Relaxed surfaces of La4InSb2 (I-42d)

Miller indices refer to the conventional cell with roughly a = 9.7 Å, c = 9.8 Å. A slab's termination, or an adsorbate's site, needn't be the most stable one. Unless it was free, the lattice is the bulk crystal's, which may come from another functional.

A (100) slab (12 In, 48 La and 24 Sb atoms, net moment 8.8 μB), relaxed in r2SCAN+rVV10 with the first 34 atoms held:
84
Lattice="9.8031 0 0 0 19.3897 0 0 0 30.1823" pbc="T T F"
La 0.529 0.681 12.667
La 1.922 4.167 12.667
La 0.529 10.376 12.667
La 1.922 13.861 12.667
Sb 1.225 7.271 13.203
Sb 1.225 16.966 13.203
La 7.882 6.584 13.723
La 4.372 7.958 13.723
La 7.882 16.279 13.723
La 4.372 17.653 13.723
In 7.352 0 14.404
In 4.902 4.847 14.404
In 7.352 9.695 14.404
In 4.902 14.542 14.404
La 4.372 1.737 15.085
La 7.882 3.11 15.085
La 4.372 11.432 15.085
La 7.882 12.805 15.085
Sb 1.225 2.424 15.605
Sb 1.225 12.119 15.605
La 1.922 5.528 16.141
La 0.529 9.014 16.141
La 1.922 15.223 16.141
La 0.529 18.709 16.141
Sb 8.578 6.048 16.828
Sb 3.676 8.494 16.828
Sb 8.578 15.743 16.828
Sb 3.676 18.189 16.828
La 5.431 5.528 17.515
La 6.823 9.014 17.515
La 5.431 15.223 17.515
La 6.823 18.709 17.515
Sb 6.127 2.424 18.051
Sb 6.127 12.119 18.051
La 6.981 9.031 8.148
La 6.981 18.726 8.148
Sb 6.125 2.321 8.507
Sb 6.125 12.016 8.507
La 3.002 1.736 8.946
La 9.184 3.085 8.949
La 3.002 11.431 8.946
La 9.184 12.78 8.949
In 0.093 0.007 9.436
In 0.093 9.702 9.436
In 2.182 4.762 9.554
In 2.182 14.457 9.554
La 2.954 7.904 10.263
La 2.954 17.599 10.263
La 9.298 6.637 10.438
La 9.298 16.332 10.438
Sb 6.136 7.371 10.784
Sb 6.136 17.066 10.784
La 5.42 4.3 11.085
La 5.42 13.995 11.085
La 6.774 0.776 11.404
La 6.774 10.471 11.404
Sb 3.641 1.217 12.001
Sb 8.535 3.663 11.999
Sb 3.641 10.912 12.001
Sb 8.535 13.357 11.999
La 3.017 1.803 18.403
La 9.232 3.039 18.397
La 3.017 11.498 18.403
La 9.232 12.733 18.397
In 2.264 4.856 19.454
In 0.185 9.686 19.456
In 2.264 14.551 19.454
In 0.185 19.38 19.456
La 9.165 6.444 20.024
La 3.089 8.097 20.026
La 9.165 16.139 20.024
La 3.089 17.792 20.026
Sb 6.127 7.272 20.26
Sb 6.127 16.967 20.26
La 7.091 0.654 20.948
La 5.164 4.193 20.947
La 7.091 10.348 20.948
La 5.164 13.888 20.947
Sb 4.065 1.187 21.548
Sb 8.189 3.661 21.544
Sb 4.065 10.882 21.548
Sb 8.189 13.356 21.544
La 1.224 2.422 21.657
La 1.224 12.117 21.657

A (100) slab (6 In, 24 La and 12 Sb atoms, net moment 4 μB), relaxed in r2SCAN+rVV10 with the first 17 atoms held:
42
Lattice="9.6948 0 0 0 9.8031 0 0 0 29.6621" pbc="T T F"
Sb 2.424 1.225 12.147
La 1.737 4.372 12.667
La 3.11 7.882 12.667
In 4.847 4.902 13.348
In 0 7.352 13.348
La 7.958 4.372 14.029
La 6.584 7.882 14.029
Sb 7.271 1.225 14.549
La 0.681 0.529 15.085
La 4.167 1.922 15.085
Sb 1.201 3.676 15.772
Sb 3.646 8.578 15.772
La 4.167 5.431 16.459
La 0.681 6.823 16.459
Sb 7.271 6.127 16.995
La 7.958 2.98 17.515
La 6.584 9.274 17.515
La 7.879 2.965 7.957
La 6.663 9.289 7.957
In 9.63 0.301 8.483
In 4.913 2.149 8.483
La 1.848 2.992 9.31
La 2.999 9.262 9.31
Sb 2.424 6.127 9.81
La 5.469 5.382 10.181
La 9.073 6.872 10.181
Sb 8.479 3.729 10.93
Sb 6.064 8.525 10.93
La 9.002 0.53 11.611
La 5.54 1.921 11.611
In 0.03 0.005 18.177
In 4.818 2.446 18.177
La 1.742 3.053 19.018
La 3.106 9.201 19.018
Sb 2.424 6.127 19.252
La 5.505 5.538 19.829
La 9.037 6.716 19.829
Sb 8.119 3.717 20.701
Sb 6.423 8.537 20.701
La 9.095 0.726 21.204
La 5.447 1.725 21.204
Sb 2.424 1.225 21.637

A (001) slab (6 In, 24 La and 12 Sb atoms, net moment 4.3 μB), relaxed in r2SCAN+rVV10 with the first 19 atoms held:
42
Lattice="9.6948 0 0 0 9.6948 0 0 0 30.3447" pbc="T T F"
Sb 7.271 1.201 12.025
Sb 2.424 8.494 12.025
La 4.167 1.737 12.722
La 5.528 7.958 12.722
In 4.847 4.847 13.251
La 7.958 4.167 13.78
La 1.737 5.528 13.78
Sb 1.201 2.424 14.476
Sb 8.494 7.271 14.476
La 7.958 0.681 15.172
La 1.737 9.014 15.172
In 4.847 0 15.702
La 4.167 3.11 16.231
La 5.528 6.584 16.231
Sb 7.271 3.646 16.927
Sb 2.424 6.048 16.927
La 0.681 3.11 17.623
La 9.014 6.584 17.623
In 0 0 18.152
La 8.573 6.376 8.114
In 9.653 9.316 8.473
La 6.651 0.584 9.006
La 3.066 9.115 8.983
Sb 5.771 7.239 9.424
Sb 3.82 2.416 9.508
La 2.985 5.512 10.287
La 6.432 4.202 10.474
In 9.573 4.915 10.83
La 0.665 1.846 11.099
La 9.026 8.007 11.368
La 6.594 0.599 18.517
La 3.102 9.098 18.518
Sb 3.803 2.492 19.563
Sb 5.888 7.206 19.567
La 6.711 4.018 20.104
La 2.982 5.68 20.106
In 0.001 4.849 20.37
La 0.966 1.774 21.121
La 8.724 7.922 21.12
La 4.848 0.001 21.628
Sb 7.648 1.259 21.702
Sb 2.044 8.441 21.702

A (301) slab (8 In, 32 La and 16 Sb atoms, net moment 4.2 μB), relaxed in r2SCAN+rVV10 with the first 25 atoms held:
56
Lattice="9.6948 0 0 4.8474 15.483 0 0 0 27.578" pbc="T T F"
Sb 7.271 8.58 12.03
In 4.847 12.448 12.04
La 4.167 2.666 12.091
La 7.958 0.008 12.326
La 10.376 7.751 12.321
Sb 3.646 5.87 12.424
La 10.376 3.989 12.527
La 7.958 11.732 12.521
Sb 7.271 3.16 12.818
La 4.167 9.074 12.757
In 9.695 14.775 12.807
La 6.584 15.065 13.62
Sb 10.896 10.525 13.958
La 6.584 5.986 14.297
Sb 2.424 2.408 15.099
In 9.695 6.275 15.109
La 4.167 11.977 15.16
La 5.528 1.579 15.39
La 7.958 9.318 15.396
Sb 13.341 15.18 15.493
La 3.11 5.559 15.59
La 10.376 13.299 15.596
La 9.014 2.901 15.826
In 4.847 8.603 15.877
Sb 7.271 12.47 15.887
Sb 6.138 7.561 8.021
La 1.795 2.852 8.326
La 8.978 8.716 8.948
In 4.8 3.213 9.053
Sb 12.263 14.694 9.088
La 3.29 6.255 9.2
Sb 8.281 11.984 9.279
La 5.617 14.04 9.393
La 5.459 10.178 9.516
La 7.932 2.365 9.554
In 9.837 5.37 9.608
La 9.17 15.237 9.62
Sb 12.074 9.233 9.888
La 6.684 5.761 10.516
Sb 1.229 1.243 10.943
La 11.416 12.112 11.003
La 11.421 8.953 16.926
Sb 6.066 4.334 16.979
La 6.589 15.275 17.366
Sb 12.153 11.819 18.098
In 4.85 0.186 18.32
La 9.133 5.81 18.292
La 5.562 10.923 18.26
La 3.005 3.165 18.362
La 5.565 7.022 18.557
La 12.79 14.886 18.601
Sb 8.251 9.022 18.659
La 9.05 12.197 18.742
Sb 2.523 6.327 18.816
In 9.602 2.262 18.888
La 6.583 2.693 19.574

A (310) slab (8 In, 32 La and 16 Sb atoms, net moment 8.3 μB), relaxed in r2SCAN+rVV10 with the first 25 atoms held:
56
Lattice="9.8031 0 0 -4.9016 15.3289 0 0 0 27.5729" pbc="T T F"
Sb 8.578 1.146 12.046
Sb 1.225 4.972 12.032
La -2.98 10.63 12.081
La 5.431 0.33 12.322
La 2.98 8.002 12.318
In -2.451 13.796 12.419
La 7.882 4.261 12.519
La 0.529 11.933 12.515
La 1.922 1.633 12.756
Sb 6.127 7.291 12.805
Sb 3.676 11.117 12.792
La -0.529 7.568 13.621
In 4.902 3.066 13.952
La 4.372 13.893 14.282
La 1.922 4.498 15.147
Sb -1.225 10.344 15.111
Sb 1.225 14.169 15.098
La 7.882 1.871 15.384
La 5.431 9.528 15.388
In 2.451 7.664 15.484
La 5.431 5.801 15.581
La -1.922 13.458 15.585
La 1.922 10.831 15.822
Sb 1.225 1.16 15.871
Sb -1.225 4.985 15.857
In 0 0.1 7.917
La -0.626 11.156 8.554
Sb 6.049 11.194 8.948
La 6.856 1.447 9.042
Sb 3.638 7.236 9.15
La 0.588 6.514 9.312
La -1.96 14.117 9.277
In 7.637 4.688 9.376
La 2.972 10.354 9.467
La 0.582 2.678 9.553
Sb 1.312 13.472 9.629
La 6.694 7.838 9.698
Sb 3.733 1.829 9.834
La 4.423 13.726 10.549
In -0.026 9.184 10.874
La 4.371 4.666 11.045
La 4.353 1.494 16.877
In 4.871 12.279 17.036
La -0.473 7.736 17.321
Sb 3.631 4.318 18.14
La 1.792 13.602 18.205
La 0.473 3.537 18.289
Sb 6.265 8.019 18.293
La -1.908 11.11 18.42
In 7.658 1.441 18.544
La 3.062 7.42 18.537
La -4.3 14.949 18.599
La 6.781 4.63 18.674
Sb -1.251 14.234 18.755
Sb 1.137 10.175 18.972
La 4.282 10.323 19.376

A (211) slab (6 In, 24 La and 12 Sb atoms, net moment 4.9 μB), relaxed in r2SCAN+rVV10 with the first 18 atoms held:
42
Lattice="8.4273 0 0 0.1252 13.7868 0 0 0 27.2396" pbc="T T F"
La 4.487 2.523 11.487
La 0.342 9.412 11.489
La 1.705 4.991 11.794
La 5.939 6.943 11.785
La 3.361 12.86 12.345
La 7.575 12.864 12.352
In 1.363 1.654 12.846
Sb 5.649 10.278 12.85
La 7.302 3.487 13.775
Sb 4.204 5.086 13.833
In 8.427 6.817 13.837
La 3.124 8.429 13.774
Sb 5.567 0.782 14.341
Sb 1.435 11.123 14.324
La 3.068 2.493 15.454
La 7.338 9.391 15.452
La 0.237 0.024 15.75
La 4.556 11.859 15.759
La 7.488 11.667 8.027
La 3.075 0.42 8.233
La 4.802 5.909 8.571
La 0.519 6.174 8.66
Sb 2.603 3.582 8.792
In 6.834 8.562 8.789
La 0.16 1.599 9.828
La 4.439 10.403 9.88
Sb 1.463 12.093 9.909
In 5.742 13.587 9.866
Sb 6.995 4.3 10.384
Sb 2.864 7.657 10.402
La 6.042 5.907 16.561
La 1.834 6.057 16.614
Sb 8.292 3.275 16.829
In 4.129 8.608 16.775
La 5.698 1.384 17.733
La 1.61 10.472 17.736
Sb 7.129 12.035 17.781
In 2.901 13.627 17.812
Sb 4.005 4.127 18.25
Sb 8.199 7.81 18.301
La 5.832 9.59 19.127
La 1.68 2.388 19.162

A (103) slab (8 In, 32 La and 16 Sb atoms, net moment 6.4 μB), relaxed in r2SCAN+rVV10 with the first 24 atoms held:
56
Lattice="9.6948 0 0 4.8474 15.3461 0 0 0 27.1987" pbc="T T F"
La 5.528 0.089 11.199
La 3.11 7.756 11.201
Sb 6.048 9.63 11.304
La 10.376 3.825 11.409
La 12.805 11.504 11.407
La 6.584 6.466 11.636
Sb 2.424 0.819 11.687
In 9.695 12.318 11.691
La 9.014 0.533 12.518
Sb 3.646 5.036 12.852
La 9.014 9.54 13.186
Sb 12.119 9.254 14.017
In 4.847 13.101 14.013
La 6.584 3.607 14.068
La 10.376 6.248 14.295
La 7.958 13.915 14.297
Sb 6.048 0.443 14.4
La 3.11 2.317 14.503
La 5.528 9.984 14.505
La 11.432 12.625 14.732
In 9.695 3.131 14.787
Sb 7.271 6.978 14.784
La 4.167 6.692 15.615
Sb 8.494 11.196 15.948
Sb 7.417 12.151 7.9
La 11.55 6.57 8.026
In 4.947 0.784 8.07
Sb 1.059 3.352 8.174
La 5.215 9.745 8.219
La 7.97 1.572 8.287
La 8.086 5.385 8.413
La 10.507 12.938 8.367
La 1.886 0.166 8.552
In 5.06 6.522 8.631
Sb 11.852 9.87 8.629
La 8.768 9.508 9.293
Sb 13.417 14.201 9.7
La 4.166 3.518 9.826
Sb 7.243 3.137 10.938
In 9.689 6.909 10.936
La 6.631 12.783 10.968
La 9.074 0.295 16.313
In 4.634 3.932 17.069
La 11.547 9.729 17.192
La 5.444 12.227 17.332
Sb 7.351 15.193 17.315
La 7.76 4.85 17.419
La 8.036 8.56 17.543
La 5.587 0.915 17.605
Sb 10.69 6.535 17.663
La 1.555 3.177 17.847
In 4.938 9.014 17.892
Sb 12.012 13.208 17.866
La 9.036 12.684 18.6
Sb 8.342 2.132 18.788
La 3.818 6.294 19.135

A (312) slab (8 In, 32 La and 16 Sb atoms, net moment 7 μB), relaxed in r2SCAN+rVV10 with the first 27 atoms held:
56
Lattice="8.4273 0 0 2.9761 21.032 0 0 0 27.5036" pbc="T T F"
La 8.7 11.954 11.716
Sb 7.011 14.703 11.748
La 8.77 19.981 11.886
La 0.385 2.496 12.076
La 4.599 2.502 12.082
In 6.939 5.125 12.081
In 5.576 10.383 12.081
Sb 1.353 8.682 12.403
La 4.451 7.101 12.648
La 5.939 17.612 12.642
La 10.133 15.697 13.018
Sb 2.672 0.056 13.059
La 4.487 13.215 13.182
Sb 2.716 4.552 13.715
Sb 6.886 1.163 14.347
La 3.124 19.447 14.315
La 8.645 6.442 14.485
La 3.236 9.989 14.675
La 7.449 9.994 14.681
In 9.79 12.618 14.681
In 8.427 17.876 14.681
Sb 4.204 16.175 15.003
La 5.813 4.072 15.241
La 7.302 14.594 15.248
La 1.58 2.157 15.618
Sb 5.523 7.549 15.658
La 7.338 20.707 15.782
La 4.532 0.383 8.172
La 5.779 4.448 9.181
Sb 4.283 7.284 9.257
In 6.779 18.56 9.421
In 2.782 2.736 9.49
La 4.781 15.932 9.703
La 8.957 16.249 9.74
Sb 6.889 1.324 9.86
La 3.164 10.124 10.132
La 4.418 20.692 10.096
Sb 2.632 13.636 10.328
La 7.206 8.2 10.466
La 1.765 5.703 10.58
Sb 2.87 18.049 11.145
Sb 5.469 12.024 16.241
La 2.89 5.888 16.862
Sb 9.612 8.754 16.941
La 3.108 14.012 16.98
In 4.167 20.161 17.247
In 8.38 4.33 17.286
La 6.164 17.504 17.419
La 10.256 17.707 17.403
Sb 4.151 2.75 17.566
La 8.372 11.849 17.557
La 7.076 1.185 17.805
La 7.297 7.098 18.127
Sb 8.634 15.016 18.157
Sb 8.215 19.71 18.862
La 2.888 0.585 19.35
